Relaxed structures: amorphous Si oxynitride with 29% N

A learned potential made each cell by melting and quenching, and DFT then relaxed it at 0 K.

A cell of the glass, with its volume free (N18O45Si36), relaxed in r2SCAN+rVV10:
99
Lattice="10.9388 0 0 0 10.9388 0 0 0 10.9388" pbc="T T T"
O 4.411 0.651 0.082
O 7.697 3.685 0.056
Si 2.509 5.421 0.076
Si 0.215 7.257 0.123
Si 9.166 3.044 0.173
Si 4.184 9.974 0.24
N 7.796 10.18 0.716
O 6.23 5.713 0.835
N 1.162 8.503 0.829
O 10.016 4.195 0.854
O 9.194 1.725 1.131
O 1.99 4.189 1.064
O 6.625 1.572 1.244
N 3.247 6.629 1.22
O 10.098 6.707 1.229
Si 8.025 0.706 1.572
N 3.496 9.499 1.657
Si 2.498 8.106 1.783
O 4.39 4.108 1.871
Si 9.771 5.295 2.022
O 7.535 7.846 2.044
Si 7.317 9.432 2.172
Si 6.879 6.386 2.251
Si 2.799 3.772 2.405
Si 4.197 5.722 2.384
O 8.204 5.453 2.561
O 5.841 9.705 2.689
N 8.222 10.687 3.013
Si 4.327 10.181 3.052
O 10.745 4.789 3.203
O 1.773 8.096 3.247
N 4.069 0.82 3.349
N 1.885 2.681 3.313
N 5.411 6.582 3.296
N 2.997 5.16 3.45
O 10.502 9.333 3.762
O 1.554 10.892 3.805
Si 2.603 1.229 3.976
O 3.894 9.014 4.146
Si 1.14 9.367 4.077
Si 0.615 3.662 4.152
Si 9.137 10.011 4.251
O 10.458 2.489 4.44
Si 4.597 7.646 4.674
O 8.341 8.632 4.744
Si 2.428 5.428 4.954
O 7.924 2.678 5.22
O 9.393 0.261 5.344
Si 9.359 1.877 5.396
N 1.212 4.513 5.478
O 2.66 1.531 5.627
N 3.181 6.836 5.558
O 1.43 9.016 5.635
N 5.706 8.416 5.722
Si 7.386 8.328 6.013
O 4.913 0.341 6.344
Si 1.996 7.76 6.467
Si 7.6 3.371 6.663
Si 5.676 9.89 6.709
O 6.072 4.067 6.836
N 7.361 9.88 6.829
Si 3.603 1.211 6.87
O 7.621 6.992 6.896
O 9.555 2.316 6.953
O 0.691 7.039 7.143
O 8.526 4.592 7.174
O 9.701 8.839 7.369
O 7.14 2.223 7.811
O 2.736 8.358 7.763
N 4.099 2.554 7.859
Si 5.707 2.981 8.032
Si 8.091 5.905 8.009
Si 8.587 9.859 7.988
N 2.819 0.216 8.071
Si 10.502 7.642 8.148
O 0.636 1.665 8.246
O 5.003 9.51 8.159
Si 9.98 1.707 8.379
Si 3.427 9.625 8.389
O 9.315 0.246 8.534
O 9.454 6.498 8.66
Si 1.791 1.06 9.162
O 7.004 5.492 9.196
O 7.836 9.124 9.242
Si 3.614 3.342 9.405
O 9.624 2.649 9.625
N 0.094 8.316 9.622
O 6.576 0.549 9.729
N 3.446 4.919 9.744
N 5.476 3.151 9.921
O 2.534 2.247 9.963
O 3.021 9.407 10.014
O 1.064 0.027 10.208
Si 6.925 9.961 10.258
Si 1.208 9.376 10.361
Si 6.511 4.647 10.522
O 1.094 6.044 10.502
O 5.529 9.217 10.69
Si 5.792 1.537 10.784

A cell of the glass, with its volume free (N18O43Si35), relaxed in r2SCAN+rVV10:
96
Lattice="11.4169 0 0 0 11.4169 0 0 0 11.4169" pbc="T T T"
N 6.333 1.225 0.099
N 6.855 3.98 0.135
Si 3.359 9.324 0.071
Si 8.004 7.774 0.186
O 1.464 3.766 0.632
O 9.631 4.143 0.622
Si 1.655 5.37 0.653
O 0.192 6.045 0.756
O 5.006 6.56 0.801
O 1.14 1.154 0.99
Si 10.052 5.702 0.951
O 10.875 10.398 1.069
Si 1.006 10.958 1.06
O 3.401 8.884 1.628
Si 6.342 1.085 1.745
O 2.672 5.862 1.814
N 7.582 7.856 1.764
Si 6.432 4.099 1.881
Si 4.271 6.044 2.127
O 4.892 4.538 2.236
O 6.212 11.022 2.3
O 9.738 6.189 2.446
O 1.676 10.68 2.473
N 6.464 2.493 2.6
O 7.385 5.182 2.592
Si 8.16 6.664 2.718
Si 2.828 9.68 2.937
O 4.674 7.064 3.308
N 4.066 10.346 3.873
Si 5.738 10.695 3.937
O 2.141 8.92 4.214
O 8.398 7.056 4.303
O 6.294 9.131 4.312
Si 6.525 2.209 4.397
O 8.135 2.412 4.64
Si 5.45 7.748 4.609
N 6.067 0.677 4.742
O 5.81 3.616 5.006
O 9.302 4.683 5.019
Si 9.478 6.262 5.158
Si 3.299 9.572 5.216
O 6.159 6.39 5.278
Si 9.067 3.213 5.641
O 3.805 5.507 5.554
Si 5.378 5.002 5.725
N 4.234 8.231 5.748
O 10.478 2.451 5.913
N 10.516 6.925 6.15
O 1.144 4.806 6.182
O 1.768 7.309 6.242
Si 3.321 6.909 6.298
O 2.863 10.682 6.282
Si 0.532 6.318 6.638
O 0.745 0.668 7.051
O 8.296 3.386 7.067
Si 11.145 1.909 7.282
O 5.52 4.803 7.355
Si 2.233 0.129 7.476
Si 1.483 4.35 7.728
O 3.614 6.626 7.887
O 3.243 1.334 7.958
O 0.688 2.992 8.016
N 0.745 5.788 8.322
N 9.846 1.649 8.403
N 3.064 4.057 8.371
Si 4.326 5.245 8.374
Si 8.554 2.808 8.546
O 2.075 10.502 8.673
Si 3.353 2.518 9.08
N 7.292 2.019 9.38
O 8.754 4.126 9.497
Si 1.233 6.786 9.541
N 0.732 8.278 9.594
O 6.92 10.645 9.72
O 4.779 2.818 9.84
O 5.025 5.726 9.765
Si 1.059 9.872 9.759
Si 10.363 0.974 9.892
N 11.037 10.805 9.896
O 2.367 2.08 10.275
Si 7.493 0.639 10.355
O 3.762 8.061 10.503
Si 6.016 9.597 10.469
O 11.189 2.204 10.562
Si 6.213 2.7 10.56
O 2.127 5.929 10.607
N 6.477 8.018 10.565
Si 5.033 7.027 10.716
N 9.049 0.405 10.908
Si 8.413 4.616 11.003
O 8.952 9.048 11.092
O 4.72 10.243 11.125
N 8.827 6.286 11.231
Si 9.919 10.328 11.161
Si 1.182 2.342 11.336
N 1.921 10.155 11.253

A cell of the glass, with its volume free (N18O45Si36), relaxed in r2SCAN+rVV10:
99
Lattice="11.0291 0 0 0 11.0291 0 0 0 11.0291" pbc="T T T"
O 4.224 4.281 0.228
O 7.933 4.516 0.196
O 6.02 6.195 0.391
N 8.737 10.816 0.373
Si 8.724 3.22 0.583
Si 1.551 0.235 0.694
Si 5.872 7.723 0.744
Si 7.317 0.554 0.944
Si 9.909 9.731 0.961
O 0.416 10.153 0.978
O 7.685 2.106 1.155
N 9.637 6.542 1.182
N 7.381 8.355 1.345
O 9.877 3.742 1.615
Si 4.448 4.074 1.817
O 1.045 5.239 1.919
Si 10.438 5.23 1.984
O 2.277 0.613 2.094
O 3.812 2.602 2.078
Si 8.692 7.618 2.128
N 4.987 8.311 2.073
O 6.009 3.97 2.385
N 6.731 10.91 2.39
N 9.644 9.023 2.451
Si 6.463 9.248 2.508
N 3.622 5.098 3.011
Si 3.294 1.461 3.056
Si 1.967 5.513 3.225
O 8.139 6.944 3.477
O 10.181 5.433 3.591
O 4.624 0.776 3.728
Si 4.831 8.012 3.742
Si 6.254 0.682 3.837
Si 6.678 3.591 3.848
O 1.693 7.023 3.782
O 0.927 9.628 3.802
Si 10.321 9.719 3.857
N 7.334 2.038 4.035
O 9.666 0.194 4.073
N 6.258 8.852 4.145
O 3.499 8.782 4.238
O 2.41 2.011 4.321
O 7.857 4.532 4.369
Si 8.817 5.786 4.372
O 5.184 6.605 4.445
Si 1.926 8.494 4.442
O 1.551 4.528 4.465
Si 4.439 5.194 4.585
O 5.387 3.903 4.819
Si 8.453 0.953 4.941
O 9.896 8.697 5.011
Si 1.673 3.121 5.193
N 7.099 10.998 5.19
Si 6.778 9.417 5.635
O 0.166 2.762 5.693
O 9.039 6.349 5.861
O 3.623 5.384 5.972
O 1.74 8.589 6.036
Si 9.33 7.887 6.284
O 9.105 1.192 6.41
O 7.894 8.642 6.536
O 5.437 9.577 6.563
N 4.261 1.27 6.663
O 0.091 10.49 6.771
N 2.193 3.398 6.989
Si 0.315 3.326 7.247
Si 0.792 9.068 7.248
Si 4.782 10.88 7.208
Si 2.817 5.123 7.341
Si 10.229 0.642 7.443
O 10.682 4.753 7.51
O 1.639 6.205 7.467
N 10.582 7.842 7.455
Si 3.305 2.068 7.804
Si 0.134 6.257 8.136
N 10.942 2.03 8.191
O 2.322 0.919 8.465
O 1.79 9.398 8.513
O 3.523 5.16 8.765
N 4.489 10.409 8.814
N 9.791 0.083 9.013
O 4.062 2.755 9.047
O 7.305 9.819 9.15
Si 2.784 10.542 9.146
N 6.134 4.626 9.194
Si 4.609 4.224 9.61
N 10.924 6.264 9.75
Si 10.53 1.524 9.771
Si 8.742 10.098 9.837
O 8.111 6.65 9.875
Si 5.802 10.027 9.856
Si 7.006 5.456 10.28
O 9.459 2.548 10.35
Si 9.62 6.857 10.493
O 5.404 8.618 10.503
O 9.612 8.731 10.559
O 2.654 10.596 10.751
O 6.131 0.241 10.872
O 0.705 1.357 10.87

A cell of the glass, with its volume free (N18O43Si35), relaxed in r2SCAN+rVV10:
96
Lattice="11.1414 0 0 0 11.1414 0 0 0 11.1414" pbc="T T T"
Si 1.367 6.259 0.386
O 2.107 4.863 0.585
O 5.65 1.655 0.677
O 1.894 9.853 0.806
O 2.26 7.415 1.121
N 6.354 4.231 1.244
O 11.126 6.284 1.239
O 7.428 10.585 1.275
Si 5.761 5.905 1.373
O 9.197 8.099 1.409
O 3.825 3.21 1.506
Si 5.405 2.876 1.719
Si 3.128 4.615 1.806
O 4.236 5.779 1.919
Si 1.869 8.754 1.968
N 6.616 6.971 2.237
Si 10.476 7.334 2.262
Si 8.013 7.495 2.754
N 0.346 8.566 2.77
Si 7.084 10.215 2.818
O 2.325 4.588 3.202
N 5.347 10.294 3.193
N 5.491 2.304 3.314
N 9.413 6.6 3.344
N 2.549 9.354 3.437
O 7.355 0.494 3.605
N 7.913 8.948 3.636
Si 5.753 0.706 3.892
Si 4.179 9.294 4.004
O 1.639 2.264 4.184
Si 0.885 9.449 4.185
Si 2.356 3.699 4.538
O 4.678 7.795 4.476
N 0.13 10.984 4.627
Si 9.419 5.759 4.83
Si 5.281 2.804 4.944
O 3.891 3.612 5.145
N 9.63 4.021 5.091
Si 1.207 1.051 5.166
O 7.884 6.077 5.279
Si 8.076 9.011 5.372
N 5.225 1.154 5.504
N 6.77 3.574 5.503
O 4.146 9.919 5.48
Si 8.411 2.991 5.554
O 1.426 4.378 5.623
O 0.714 8.647 5.575
O 8.569 10.514 5.579
O 2.578 0.683 5.883
O 10.664 6.014 5.86
Si 9.928 0.2 6.019
Si 5.272 7.681 6.006
O 8.908 1.605 6.094
O 9.317 8.172 6.054
O 6.664 8.569 6.08
Si 6.891 5.183 6.194
Si 4.048 0.145 6.26
Si 11.068 4.439 6.262
O 5.568 6.08 6.307
O 0.187 1.419 6.437
Si 10.714 8.73 6.749
O 4.215 8.105 7.18
N 10.334 10.304 7.413
O 7.711 4.761 7.545
N 11.055 3.721 7.727
O 0.282 7.892 7.922
N 3.959 10.833 7.921
Si 0.427 2.198 7.976
O 2.023 1.836 8.288
Si 4.081 9.13 8.442
O 9.873 5.975 8.487
O 7.381 6.979 8.715
Si 8.337 5.662 8.751
Si 3.258 0.974 8.907
O 10.634 1.277 8.974
Si 10.961 6.959 9.12
Si 10.395 10.807 9.103
O 4.513 1.909 9.298
O 5.307 8.61 9.369
O 2.82 8.946 9.468
O 0.555 10.089 9.725
O 6.688 0.395 9.917
O 6.541 3.189 9.884
O 1.084 6.401 9.944
Si 6.421 7.567 9.921
Si 5.835 1.771 10.213
O 8.265 4.95 10.204
O 10.133 7.769 10.24
O 2.769 0.311 10.282
N 9.222 10.354 10.348
Si 2.009 10.039 10.359
N 7.402 8.712 10.7
Si 6.775 4.554 10.752
N 5.936 6.12 10.764
Si 7.527 10.453 10.783
Si 9.077 8.694 10.94

A cell of the glass, with its volume free (N18O45Si36), relaxed in r2SCAN+rVV10:
99
Lattice="11.0459 0 0 0 11.0459 0 0 0 11.0459" pbc="T T T"
Si 0.531 1.471 0.029
N 8.59 6.263 0.024
Si 4.441 0.015 0.088
Si 2.301 9.035 0.168
O 5.897 10.361 0.171
O 1.883 2.316 0.255
O 10.145 2.051 0.484
Si 3.452 2.578 0.457
N 4.897 5.961 0.572
Si 7.47 10.131 0.57
O 0.491 6.519 0.672
N 7.841 8.479 0.743
O 3.223 10.266 0.758
O 0.654 0.159 0.907
O 4.5 1.425 0.872
O 8.982 4.044 1.421
Si 8.474 7.082 1.512
N 1.21 8.772 1.57
O 3.552 3.491 1.811
Si 9.795 2.723 1.923
O 7.759 10.809 2.017
Si 5.359 6.128 2.136
Si 0.46 7.325 2.05
Si 0.757 10.295 2.188
O 7.133 6.282 2.404
N 9.835 7.167 2.548
O 0.225 2.838 2.625
O 8.92 1.8 2.945
O 5.257 7.616 2.901
N 10.345 10.431 3.065
Si 8.82 0.187 3.181
O 4.855 5.059 3.205
O 1.908 10.846 3.19
Si 3.667 3.951 3.377
O 1.149 6.849 3.452
Si 6.642 7.357 3.712
O 7.952 8.267 3.778
N 2.102 4.444 3.864
Si 0.851 3.275 4.066
Si 9.418 7.469 4.183
O 4.194 2.996 4.623
Si 1.777 5.928 4.634
Si 1.859 0.336 4.697
O 10.594 3.978 4.736
Si 10.343 10.084 4.747
N 1.676 2.034 4.922
N 8.725 10.705 4.915
O 10.386 8.486 4.971
O 3.24 6.468 5.081
O 6.483 6.556 5.069
N 3.487 0.367 5.28
N 9.094 6.231 5.32
O 6.154 10.293 5.468
O 0.631 10.632 5.476
Si 3.291 2.05 5.623
O 3.935 8.842 5.641
Si 10.267 5.055 5.936
Si 4.588 10.286 5.916
N 0.808 5.798 6.079
Si 7.642 9.993 6.085
Si 7.691 6.736 6.206
Si 3.669 7.418 6.311
O 7.772 8.365 6.385
O 5.021 6.927 7.037
N 9.732 4.382 7.326
N 3.467 2.071 7.388
O 2.523 7.288 7.438
O 4.625 10.576 7.506
O 5.05 4.178 7.602
N 7.265 5.767 7.589
Si 1.592 5.949 7.611
O 7.928 10.536 7.607
O 2.514 4.599 7.926
Si 5.573 5.675 7.871
O 2.008 10.814 7.901
Si 3.462 0.471 8.128
Si 8.418 4.576 8.226
Si 3.699 3.509 8.284
O 10.369 10.15 8.384
Si 8.822 9.965 8.852
O 0.722 6.235 8.951
Si 0.78 10.588 8.951
O 8.658 8.344 9.09
O 4.623 5.946 9.285
O 0.512 1.036 9.535
O 3.897 0.523 9.675
N 8.034 3.998 9.692
O 6.283 7.674 9.824
N 4.011 3.419 10.046
O 1.27 9.497 10.021
Si 7.858 7.609 10.281
O 8.347 10.624 10.291
Si 0.777 5.593 10.445
Si 4.826 7.295 10.416
O 10.669 4.477 10.51
Si 3.899 5.029 10.562
N 3.43 8.03 10.559
O 2.324 5.207 10.746
Si 9.039 4.58 10.872
